Relaxed structures from a DFT study of the coincidence interface of RuAl(110) with Al-terminated α-Al2O3(0001)

They can include metastable forms and reference structures, such as a clean host or a free molecule. Learned potentials proposed many of the starting structures, and made any amorphous part.

A slab (Al90O60Ru50), relaxed in r2SCAN with the first 200 atoms held:
200
Lattice="0 8.4365 0 -11.931 -4.2182 0 0 0 30.3763" pbc="T T F"
Ru -8.389 2.865 4.983
Al -6.899 4.976 4.999
Al -9.877 -3.462 4.999
Ru -11.366 -1.355 4.973
Ru -8.388 -1.354 4.974
Ru -5.403 -1.356 4.973
Al -9.878 0.753 5.013
Al -6.899 0.752 5.01
Al -3.912 0.755 5.001
Al -0.924 0.756 5.001
Ru -11.365 2.863 4.985
Ru -5.413 2.864 4.978
Ru -2.419 2.862 4.974
Al -3.909 4.972 4.998
Al -0.921 4.971 5.008
Ru -2.412 7.082 4.978
Ru -11.365 -3.464 7.087
Al -9.878 -1.351 7.069
Al -6.898 -1.353 7.06
Al -3.903 -1.354 7.056
Ru -11.367 0.759 7.101
Ru -8.385 0.758 7.099
Ru -5.404 0.756 7.092
Ru -2.419 0.757 7.088
Al -9.875 2.864 7.084
Al -6.899 2.865 7.078
Al -3.918 2.865 7.055
Al -0.921 2.865 7.061
Ru -8.388 4.973 7.086
Ru -5.403 4.975 7.084
Ru -2.417 4.973 7.088
Al -0.925 7.084 7.079
Ru -5.394 -1.355 9.149
Ru -2.425 2.858 9.149
Al -9.879 -3.459 9.193
Ru -11.367 -1.351 9.171
Ru -8.382 -1.356 9.166
Al -9.869 0.761 9.204
Al -6.902 0.759 9.201
Al -3.918 0.755 9.189
Al -0.918 0.754 9.186
Ru -11.367 2.87 9.191
Ru -8.385 2.876 9.194
Ru -5.401 2.867 9.17
Al -6.895 4.975 9.183
Al -3.9 4.974 9.179
Al -0.93 4.976 9.199
Ru -2.421 7.087 9.173
Al -6.867 -1.359 11.229
Al -0.956 2.859 11.229
Ru -11.333 -3.447 11.341
Al -3.926 -1.352 11.288
Al -9.866 -1.348 11.26
Ru -11.374 0.745 11.326
Ru -8.376 0.745 11.347
Ru -2.412 0.744 11.279
Ru -5.407 0.759 11.298
Al -9.877 2.863 11.307
Al -6.901 2.87 11.295
Al -3.899 2.856 11.27
Ru -8.416 4.992 11.327
Ru -5.39 4.967 11.27
Ru -2.428 4.976 11.302
Al -0.911 7.086 11.294
Al -6.876 4.956 13.319
Ru -5.455 -1.367 13.389
Ru -11.38 -1.337 13.356
Ru -8.349 -1.336 13.393
Al -3.934 0.742 13.382
Al -0.91 0.738 13.371
Al -9.886 0.798 13.389
Ru -11.356 2.899 13.446
Ru -8.401 2.903 13.428
Ru -5.371 2.867 13.377
Ru -2.393 2.854 13.364
Al -3.914 4.971 13.434
Al -0.948 5.004 13.415
Ru -2.422 7.077 13.371
Al -6.851 0.787 13.451
Ru -9.872 -3.363 13.657
Ru -9.893 -1.464 15.448
Al -3.929 -1.376 15.387
Al -6.836 2.763 15.39
Al -0.891 2.806 15.427
Ru -11.324 0.667 15.514
Ru -2.394 0.747 15.459
Al -3.9 2.869 15.463
Al -0.977 6.991 15.504
Al -6.928 -1.269 15.564
Ru -8.476 0.736 15.562
Ru -5.355 0.719 15.649
Al -9.859 2.859 15.551
Ru -8.14 4.911 15.589
Ru -2.388 4.927 15.585
Ru -5.519 4.972 15.552
Ru -11.457 -3.616 15.708
Al -3.894 5.303 17.478
Al -9.589 -2.822 17.567
Al -7.104 1.281 17.564
Al -2.315 1.551 17.673
Al -1.055 4.512 17.692
Al -9.634 0.08 17.872
Al -4.749 0 17.974
Al -7.076 4.372 17.992
Al -11.891 4.154 18.103
O -1.457 2.84 18.591
O -11.282 0.087 18.729
O -6.447 2.712 18.714
O -3.957 6.911 18.65
O -8.863 -1.458 18.758
O -8.623 1.409 18.818
O -3.803 1.451 18.828
O -8.798 4.372 18.829
O -10.994 -2.812 18.893
O -6.413 0.117 18.86
O -1.647 0.194 18.859
O -11.114 2.786 18.899
O -4.175 4.335 18.9
O -6.347 5.7 18.927
O -1.446 5.761 18.883
Al -9.508 2.849 19.645
Al -4.798 2.845 19.628
Al -11.914 -1.384 19.681
Al -7.226 -1.37 19.659
Al -2.396 7.041 19.658
Al -11.919 1.498 20.031
Al -4.875 5.603 20.095
Al -9.579 -2.809 20.215
Al -7.198 1.412 20.193
Al -2.442 1.37 20.29
O -0.745 4.126 20.948
O -7.946 -2.663 21.027
O -10.49 -1.374 20.992
O -5.724 -1.377 20.984
O -7.933 -0.102 20.981
O -3.185 -0.123 20.974
O -10.286 1.534 20.973
O -5.524 1.539 20.96
O -0.763 1.555 20.984
O -8.095 2.838 20.975
O -3.319 2.829 20.971
O -10.284 4.132 21.036
O -5.566 4.089 20.999
O -3.177 5.78 20.964
O -0.952 7.09 20.997
Al -9.588 0.041 21.832
Al -4.83 0.009 21.84
Al -0.025 0.024 21.846
Al -7.196 4.249 21.846
Al -2.409 4.274 21.762
Al -7.192 -1.401 22.286
Al -9.583 2.821 22.28
Al -4.806 2.832 22.274
Al -0.035 2.849 22.286
Al -2.417 7.03 22.275
O -4.069 1.326 23.139
O -3.901 4.231 23.135
O -1.679 5.544 23.133
O -11.232 -2.879 23.159
O -8.825 -1.281 23.181
O -4.052 -1.284 23.172
O -11.056 0.018 23.156
O -6.29 0.01 23.152
O -1.522 0.017 23.151
O -8.836 1.333 23.155
O -11.212 2.934 23.177
O -6.437 2.921 23.18
O -1.665 2.932 23.156
O -8.668 4.217 23.169
O -6.456 5.544 23.161
Al -9.592 -2.789 24.173
Al -7.203 1.428 24.175
Al -2.432 1.427 24.162
Al -4.815 5.641 24.158
Al -0.046 5.647 24.16
Al -9.592 0.014 24.443
Al -4.818 0.011 24.44
Al -0.052 0.018 24.445
Al -2.434 4.23 24.401
Al -7.207 4.23 24.45
O -8.075 -2.853 25.293
O -10.304 -1.426 25.289
O -5.528 -1.43 25.281
O -8.002 0.115 25.297
O -3.231 0.116 25.292
O -10.46 1.367 25.285
O -5.682 1.362 25.285
O -0.918 1.368 25.288
O -7.913 2.788 25.297
O -3.141 2.791 25.264
O -10.392 4.335 25.297
O -5.615 4.333 25.294
O -0.85 4.335 25.275
O -3.298 5.579 25.267
O -0.761 7.008 25.279
Al -7.22 -1.39 25.397
Al -9.607 2.831 25.39
Al -4.832 2.829 25.386
Al -0.067 2.833 25.391
Al -2.453 7.045 25.388

A slab (Al90O60Ru50), relaxed in r2SCAN with the first 200 atoms held:
200
Lattice="0 8.4365 0 -11.931 -4.2182 0 0 0 30.3763" pbc="T T F"
Ru -8.385 2.855 4.975
Al -6.894 4.962 5.009
Al -9.874 -3.475 5.008
Ru -11.361 -1.366 4.979
Ru -8.384 -1.364 4.982
Ru -5.407 -1.365 4.978
Al -9.875 0.746 5.008
Al -6.894 0.745 5.008
Al -3.91 0.744 5.006
Al -0.926 0.745 5.006
Ru -11.366 2.854 4.976
Ru -5.403 2.852 4.975
Ru -2.415 2.853 4.973
Al -3.912 4.963 5.003
Al -0.923 4.962 5.005
Ru -2.42 7.071 4.975
Ru -11.366 -3.474 7.094
Al -9.877 -1.364 7.075
Al -6.893 -1.363 7.074
Al -3.913 -1.362 7.065
Ru -11.365 0.747 7.095
Ru -8.385 0.743 7.096
Ru -5.402 0.747 7.093
Ru -2.417 0.746 7.095
Al -9.871 2.854 7.065
Al -6.898 2.855 7.064
Al -3.906 2.855 7.052
Al -0.92 2.855 7.065
Ru -8.385 4.965 7.098
Ru -5.402 4.964 7.094
Ru -2.419 4.965 7.09
Al -0.93 7.073 7.058
Ru -5.394 2.859 9.149
Al -9.879 -3.472 9.203
Ru -11.365 -1.36 9.179
Ru -8.385 -1.366 9.181
Ru -5.4 -1.363 9.175
Al -9.866 0.744 9.205
Al -6.899 0.745 9.197
Al -3.916 0.744 9.197
Al -0.916 0.748 9.198
Ru -2.419 2.849 9.157
Ru -11.373 2.85 9.156
Ru -8.386 2.857 9.167
Al -6.896 4.966 9.203
Al -3.902 4.967 9.192
Al -0.935 4.961 9.19
Ru -2.418 7.079 9.164
Al -9.919 2.85 11.249
Al -6.85 2.864 11.235
Ru -11.36 -3.476 11.325
Al -9.86 -1.362 11.293
Al -6.908 -1.366 11.28
Al -3.902 -1.357 11.284
Ru -11.375 0.743 11.305
Ru -5.416 0.748 11.306
Ru -2.415 0.746 11.294
Ru -8.375 0.778 11.343
Al -3.912 2.855 11.253
Al -0.94 2.851 11.269
Ru -8.393 4.934 11.333
Ru -5.388 4.968 11.303
Ru -2.417 4.965 11.301
Al -0.917 7.076 11.263
Al -9.881 -3.442 13.45
Ru -11.396 -1.375 13.377
Ru -8.366 -1.356 13.442
Ru -5.401 -1.358 13.381
Al -9.907 0.706 13.398
Al -3.932 0.748 13.378
Al -0.91 0.743 13.418
Ru -8.392 2.832 13.375
Ru -5.442 2.855 13.411
Ru -2.46 2.862 13.357
Al -6.88 4.99 13.373
Al -3.91 4.979 13.427
Al -0.916 4.963 13.417
Ru -2.368 7.079 13.366
Al -6.877 0.725 13.465
Ru -11.315 2.851 13.459
Al -9.979 -1.371 15.4
Al -3.905 -1.344 15.375
Al -0.959 2.827 15.394
Al -6.786 -1.307 15.547
Ru -11.327 0.772 15.548
Ru -2.454 0.766 15.465
Ru -9.705 2.874 15.477
Ru -7.054 2.913 15.506
Al -3.916 2.888 15.488
Ru -5.461 4.946 15.53
Al -0.916 7.079 15.521
Ru -8.497 0.655 15.635
Ru -5.395 0.78 15.609
Ru -2.39 4.978 15.573
Ru -8.3 5.096 15.6
Ru -11.322 -3.535 15.692
Al -7.042 1.412 17.536
Al -3.877 5.36 17.47
Al -9.537 -2.844 17.626
Al -2.26 1.59 17.66
Al -1.036 4.551 17.671
Al -4.696 0.055 17.935
Al -7.011 4.379 17.924
Al -9.541 0.169 17.954
Al -11.839 4.199 18.079
O -1.406 2.881 18.586
O -3.914 6.963 18.637
O -8.825 -1.408 18.735
O -11.219 0.13 18.714
O -6.359 0.178 18.826
O -1.587 0.237 18.84
O -8.565 1.484 18.832
O -3.749 1.499 18.815
O -6.377 2.759 18.759
O -8.733 4.41 18.835
O -10.94 -2.773 18.905
O -11.058 2.838 18.891
O -4.117 4.384 18.894
O -6.303 5.732 18.88
O -1.391 5.806 18.869
Al -7.163 -1.321 19.618
Al -4.731 2.894 19.628
Al -2.347 7.086 19.641
Al -11.863 -1.335 19.673
Al -9.458 2.906 19.656
Al -11.869 1.55 20.019
Al -4.827 5.648 20.077
Al -9.529 -2.76 20.239
Al -7.128 1.472 20.179
Al -2.385 1.419 20.274
O -0.689 4.175 20.935
O -3.124 5.828 20.95
O -7.888 -2.614 21.011
O -10.435 -1.321 20.987
O -5.672 -1.332 20.954
O -7.877 -0.052 20.957
O -3.127 -0.075 20.958
O -10.235 1.584 20.965
O -5.461 1.583 20.961
O -0.709 1.603 20.975
O -8.041 2.887 20.982
O -3.26 2.876 20.96
O -5.507 4.141 20.996
O -10.23 4.178 21.036
O -0.898 7.138 20.984
Al -2.356 4.325 21.75
Al -11.908 -4.147 21.839
Al -9.528 0.094 21.824
Al -4.773 0.052 21.823
Al -7.137 4.297 21.836
Al -7.137 -1.351 22.263
Al -11.912 -1.319 22.278
Al -9.525 2.87 22.28
Al -4.75 2.877 22.267
Al -2.363 7.077 22.26
O -11.176 -2.831 23.15
O -11.001 0.068 23.147
O -6.235 0.056 23.135
O -1.467 0.064 23.14
O -8.78 1.379 23.146
O -4.01 1.373 23.131
O -1.609 2.98 23.147
O -3.844 4.279 23.124
O -6.401 5.595 23.147
O -1.624 5.593 23.121
O -8.769 -1.231 23.166
O -3.999 -1.236 23.153
O -11.157 2.981 23.17
O -6.381 2.97 23.173
O -8.613 4.27 23.162
Al -4.76 5.689 24.143
Al -9.536 -2.741 24.165
Al -11.922 1.477 24.151
Al -7.147 1.476 24.164
Al -2.377 1.475 24.152
Al -11.927 -4.153 24.437
Al -9.537 0.063 24.434
Al -4.761 0.06 24.423
Al -7.153 4.278 24.44
Al -2.379 4.278 24.389
O -8.019 -2.803 25.283
O -10.249 -1.377 25.278
O -5.47 -1.381 25.266
O -7.945 0.163 25.285
O -3.176 0.162 25.28
O -10.404 1.416 25.277
O -5.627 1.409 25.272
O -0.863 1.416 25.278
O -7.859 2.836 25.288
O -3.086 2.84 25.255
O -10.337 4.384 25.29
O -5.559 4.382 25.282
O -0.796 4.384 25.265
O -3.244 5.628 25.253
O -0.706 7.056 25.27
Al -7.162 -1.341 25.378
Al -9.552 2.88 25.39
Al -4.777 2.877 25.374
Al -0.012 2.882 25.379
Al -2.397 7.092 25.379

A slab (Al90O60Ru50), relaxed in r2SCAN with the first 200 atoms held:
200
Lattice="0 8.4365 0 -11.931 -4.2182 0 0 0 30.3763" pbc="T T F"
Ru -8.411 2.862 4.976
Al -6.923 4.97 5.016
Al -9.899 -3.467 5.012
Ru -11.388 -1.355 4.979
Ru -8.411 -1.355 4.987
Ru -5.435 -1.358 4.987
Al -9.901 0.755 5.001
Al -6.921 0.754 5.001
Al -3.945 0.754 5.003
Al -0.955 0.753 5.003
Ru -11.396 2.861 4.974
Ru -5.434 2.861 4.978
Ru -2.45 2.861 4.977
Al -3.947 4.969 5.01
Al -0.959 4.971 5
Ru -2.458 7.081 4.979
Ru -11.394 -3.468 7.092
Al -9.903 -1.356 7.081
Al -6.923 -1.358 7.087
Al -3.942 -1.356 7.081
Ru -11.396 0.753 7.086
Ru -8.412 0.751 7.087
Ru -5.434 0.752 7.089
Ru -2.447 0.754 7.089
Al -9.899 2.861 7.064
Al -6.925 2.864 7.073
Al -3.947 2.862 7.064
Al -0.947 2.861 7.058
Ru -8.415 4.973 7.104
Ru -5.432 4.974 7.103
Ru -2.451 4.97 7.091
Al -0.964 7.079 7.056
Ru -2.44 2.857 9.149
Al -9.906 -3.464 9.206
Ru -11.398 -1.353 9.176
Ru -8.416 -1.351 9.193
Ru -5.43 -1.348 9.193
Al -9.901 0.752 9.183
Al -6.929 0.757 9.192
Al -3.943 0.752 9.184
Al -0.942 0.753 9.189
Ru -11.406 2.857 9.152
Ru -8.418 2.862 9.175
Ru -5.433 2.864 9.171
Al -6.925 4.976 9.209
Al -3.939 4.975 9.201
Al -0.965 4.968 9.184
Ru -2.441 7.084 9.175
Al -9.946 2.854 11.24
Al -3.91 2.857 11.221
Ru -11.399 -3.466 11.318
Al -9.896 -1.357 11.295
Al -6.928 -1.356 11.296
Al -3.945 -1.352 11.294
Ru -11.398 0.741 11.277
Ru -2.439 0.741 11.276
Ru -8.392 0.773 11.336
Ru -5.467 0.772 11.319
Al -6.926 2.867 11.273
Al -0.969 2.855 11.279
Ru -8.429 4.954 11.344
Ru -5.419 4.962 11.334
Ru -2.439 4.976 11.302
Al -0.929 7.076 11.292
Al -3.953 0.735 13.314
Ru -11.416 -1.375 13.377
Ru -8.398 -1.319 13.424
Ru -5.453 -1.315 13.416
Al -9.937 0.722 13.36
Al -0.935 0.734 13.433
Ru -11.351 2.842 13.429
Ru -8.468 2.876 13.389
Ru -5.388 2.886 13.377
Ru -2.496 2.851 13.368
Al -6.918 5.013 13.368
Al -3.898 5.009 13.435
Al -0.935 4.961 13.412
Ru -2.411 7.079 13.375
Al -9.949 -3.442 13.465
Ru -6.924 0.873 13.632
Al -9.946 -1.459 15.398
Ru -6.927 2.771 15.43
Al -0.978 2.783 15.392
Al -3.903 6.988 15.394
Al -6.935 -1.335 15.534
Ru -2.579 0.744 15.462
Al -3.963 2.906 15.521
Ru -8.297 4.938 15.53
Ru -5.497 4.937 15.527
Al -0.941 7.057 15.496
Ru -11.332 0.679 15.568
Ru -8.603 0.668 15.605
Ru -5.292 0.658 15.634
Al -9.874 2.89 15.584
Ru -2.387 4.935 15.585
Ru -11.398 -3.529 15.726
Al -7.056 1.356 17.525
Al -3.886 5.286 17.481
Al -9.538 -2.932 17.603
Al -2.25 1.506 17.669
Al -1.026 4.483 17.688
Al -6.989 4.307 17.902
Al -4.694 -0.021 17.982
Al -9.569 0.118 17.953
Al -11.836 4.13 18.095
O -1.406 2.807 18.588
O -8.827 -1.479 18.713
O -11.23 0.057 18.747
O -3.918 6.882 18.661
O -6.37 0.105 18.819
O -1.591 0.159 18.846
O -8.562 1.416 18.841
O -3.744 1.424 18.841
O -6.376 2.685 18.755
O -8.729 4.332 18.816
O -10.937 -2.847 18.916
O -11.059 2.762 18.9
O -4.116 4.307 18.903
O -6.301 5.659 18.879
O -1.395 5.731 18.884
Al -7.174 -1.397 19.612
Al -4.735 2.821 19.639
Al -11.867 -1.412 19.685
Al -9.455 2.838 19.661
Al -2.346 7.009 19.657
Al -11.869 1.473 20.031
Al -4.829 5.577 20.084
Al -9.533 -2.831 20.232
Al -7.134 1.398 20.178
Al -2.393 1.346 20.288
O -7.892 -2.687 21.006
O -10.436 -1.396 20.995
O -5.675 -1.403 20.957
O -3.13 -0.15 20.971
O -7.881 -0.127 20.957
O -10.236 1.511 20.975
O -5.467 1.509 20.964
O -0.713 1.528 20.983
O -8.041 2.817 20.985
O -3.265 2.804 20.975
O -10.229 4.105 21.038
O -5.51 4.068 21.001
O -0.695 4.098 20.952
O -3.126 5.754 20.964
O -0.899 7.064 20.995
Al -9.53 0.02 21.829
Al -4.778 -0.021 21.831
Al -11.907 4.216 21.847
Al -7.141 4.226 21.838
Al -2.36 4.251 21.763
Al -11.915 -1.391 22.288
Al -7.14 -1.423 22.263
Al -9.526 2.796 22.285
Al -4.753 2.805 22.276
Al -2.365 7.004 22.273
O -6.239 -0.017 23.139
O -4.014 1.3 23.139
O -3.848 4.206 23.135
O -6.404 5.523 23.149
O -1.627 5.52 23.133
O -11.179 -2.904 23.156
O -8.771 -1.305 23.17
O -4.003 -1.31 23.162
O -11.004 -0.005 23.156
O -1.469 -0.009 23.15
O -8.782 1.305 23.151
O -11.158 2.909 23.177
O -6.384 2.896 23.179
O -1.612 2.906 23.16
O -8.615 4.197 23.165
Al -9.538 -2.814 24.169
Al -11.924 1.404 24.16
Al -7.15 1.403 24.169
Al -2.379 1.402 24.163
Al -4.764 5.617 24.151
Al -9.539 -0.01 24.438
Al -4.764 -0.013 24.431
Al -11.93 4.211 24.444
Al -7.155 4.205 24.442
Al -2.382 4.205 24.402
O -10.251 -1.45 25.283
O -5.474 -1.455 25.272
O -7.948 0.091 25.29
O -3.179 0.089 25.288
O -10.406 1.343 25.283
O -5.63 1.336 25.278
O -0.865 1.343 25.288
O -7.861 2.763 25.292
O -3.09 2.767 25.266
O -10.339 4.311 25.295
O -5.564 4.31 25.287
O -0.797 4.311 25.277
O -8.022 5.56 25.286
O -3.247 5.555 25.264
O -0.708 6.983 25.279
Al -7.166 -1.414 25.381
Al -9.554 2.807 25.396
Al -4.782 2.805 25.38
Al -0.013 2.809 25.388
Al -2.399 7.019 25.39

A slab (Al90O60Ru50), relaxed in r2SCAN with the first 200 atoms held:
200
Lattice="0 8.4365 0 -11.931 -4.2182 0 0 0 30.3763" pbc="T T F"
Ru -8.363 2.901 4.971
Al -6.868 5.01 4.994
Al -9.853 -3.426 4.997
Ru -11.343 -1.319 4.966
Ru -8.361 -1.317 4.967
Ru -5.372 -1.318 4.965
Al -9.855 0.791 4.999
Al -6.868 0.791 4.996
Al -3.882 0.791 4.998
Al -0.902 0.793 4.998
Ru -11.343 2.901 4.974
Ru -5.378 2.9 4.968
Ru -2.393 2.9 4.97
Al -3.884 5.01 4.995
Al -0.899 5.009 4.998
Ru -2.388 7.119 4.972
Al -6.864 -1.317 7.047
Ru -11.343 -3.428 7.085
Al -9.857 -1.317 7.055
Al -3.879 -1.318 7.06
Ru -11.343 0.794 7.09
Ru -8.361 0.791 7.082
Ru -5.376 0.792 7.082
Ru -2.391 0.792 7.088
Al -9.851 2.901 7.067
Al -6.872 2.901 7.059
Al -3.888 2.901 7.053
Al -0.897 2.901 7.058
Ru -8.36 5.01 7.082
Ru -5.376 5.01 7.081
Ru -2.391 5.009 7.082
Al -0.903 7.119 7.068
Ru -8.357 -1.318 9.144
Ru -2.395 2.894 9.15
Al -9.863 -3.428 9.185
Ru -11.341 -1.31 9.161
Ru -5.377 -1.32 9.152
Al -9.847 0.796 9.191
Al -6.873 0.794 9.179
Al -3.889 0.791 9.187
Al -0.886 0.79 9.197
Ru -11.343 2.898 9.176
Ru -8.36 2.904 9.171
Ru -5.378 2.904 9.157
Al -6.871 5.009 9.181
Al -3.872 5.011 9.178
Al -0.911 5.012 9.192
Ru -2.392 7.124 9.174
Al -9.814 -1.305 11.242
Al -6.875 -1.322 11.247
Al -0.931 2.902 11.25
Ru -11.327 -3.389 11.342
Al -3.898 -1.314 11.276
Ru -11.347 0.773 11.31
Ru -8.353 0.794 11.305
Ru -5.394 0.789 11.278
Ru -2.383 0.792 11.292
Al -9.868 2.9 11.286
Al -6.861 2.905 11.278
Al -3.879 2.893 11.252
Ru -8.378 5.013 11.288
Ru -5.363 5.009 11.268
Ru -2.395 5.007 11.313
Al -0.88 7.123 11.292
Al -3.924 0.774 13.33
Al -6.862 5 13.314
Ru -11.341 -1.299 13.388
Ru -8.402 -1.323 13.42
Ru -5.438 -1.326 13.364
Al -9.847 0.825 13.375
Al -6.866 0.798 13.428
Al -0.88 0.758 13.409
Ru -8.355 2.907 13.383
Ru -5.325 2.902 13.364
Ru -2.345 2.895 13.428
Al -3.902 5.015 13.423
Al -0.893 5.044 13.408
Ru -2.406 7.114 13.375
Al -9.835 -3.445 13.472
Ru -11.329 2.906 13.463
Al -3.94 -1.355 15.369
Ru -2.461 0.812 15.41
Al -6.829 2.83 15.357
Ru -10.003 -1.339 15.52
Al -6.899 -1.223 15.524
Ru -11.307 0.842 15.531
Ru -0.731 2.82 15.491
Al -9.721 2.928 15.547
Al -3.896 2.949 15.493
Ru -8.185 5.018 15.54
Ru -2.357 4.97 15.541
Al -1.008 7.097 15.501
Ru -8.444 0.774 15.558
Ru -5.314 0.772 15.61
Ru -5.507 5.013 15.553
Ru -11.355 -3.592 15.728
Al -7.035 1.314 17.532
Al -3.846 5.35 17.451
Al -9.53 -2.805 17.555
Al -2.215 1.59 17.624
Al -0.968 4.522 17.641
Al -4.662 0.047 17.937
Al -9.562 0.12 17.873
Al -6.992 4.408 17.95
Al -11.801 4.17 18.086
O -1.38 2.863 18.577
O -3.881 6.949 18.618
O -8.787 -1.429 18.731
O -11.197 0.116 18.727
O -6.367 2.747 18.677
O -6.33 0.151 18.827
O -1.563 0.219 18.8
O -8.543 1.439 18.805
O -3.715 1.489 18.789
O -8.71 4.398 18.794
O -1.365 5.78 18.838
O -10.914 -2.794 18.882
O -11.028 2.809 18.879
O -4.092 4.371 18.873
O -6.267 5.733 18.892
Al -7.144 -1.337 19.625
Al -9.424 2.88 19.625
Al -4.717 2.879 19.593
Al -2.313 7.064 19.615
Al -11.832 -1.358 19.661
Al -11.838 1.518 19.998
Al -4.795 5.635 20.069
Al -9.497 -2.777 20.196
Al -7.115 1.442 20.164
Al -2.36 1.408 20.245
O -3.1 -0.09 20.932
O -5.441 1.57 20.924
O -8.011 2.869 20.949
O -3.239 2.861 20.938
O -0.666 4.153 20.924
O -3.095 5.811 20.929
O -7.863 -2.633 20.997
O -10.408 -1.346 20.971
O -5.642 -1.346 20.95
O -7.851 -0.073 20.952
O -10.205 1.564 20.951
O -0.684 1.581 20.952
O -5.486 4.121 20.968
O -10.199 4.16 21.009
O -0.871 7.119 20.957
Al -2.33 4.305 21.73
Al -11.877 -4.166 21.813
Al -4.744 0.04 21.803
Al -9.507 0.072 21.807
Al -7.114 4.279 21.817
Al -4.724 2.862 22.241
Al -2.335 7.061 22.237
Al -7.109 -1.369 22.255
Al -11.886 -1.34 22.26
Al -9.501 2.849 22.255
O -11.15 -2.851 23.129
O -3.97 -1.253 23.134
O -10.975 0.047 23.13
O -6.208 0.042 23.118
O -1.44 0.046 23.117
O -8.753 1.362 23.129
O -3.987 1.356 23.103
O -11.132 2.963 23.147
O -6.355 2.952 23.149
O -1.585 2.96 23.127
O -8.586 4.248 23.14
O -3.819 4.262 23.101
O -6.373 5.575 23.13
O -1.598 5.575 23.101
O -8.742 -1.251 23.153
Al -9.51 -2.759 24.145
Al -11.895 1.459 24.13
Al -7.121 1.458 24.145
Al -2.35 1.458 24.129
Al -4.733 5.672 24.124
Al -11.9 -4.171 24.413
Al -9.51 0.045 24.416
Al -4.736 0.043 24.403
Al -7.125 4.26 24.42
Al -2.353 4.261 24.368
O -5.445 -1.399 25.246
O -3.06 2.822 25.232
O -0.77 4.365 25.245
O -3.217 5.61 25.233
O -0.68 7.039 25.247
O -7.992 -2.822 25.263
O -10.223 -1.396 25.261
O -7.918 0.146 25.269
O -3.15 0.146 25.256
O -10.378 1.398 25.257
O -5.599 1.393 25.252
O -0.837 1.398 25.256
O -7.83 2.818 25.268
O -10.311 4.365 25.267
O -5.532 4.364 25.262
Al -11.917 -1.355 25.361
Al -7.136 -1.359 25.365
Al -9.524 2.862 25.365
Al -4.75 2.86 25.355
Al -2.371 7.076 25.352
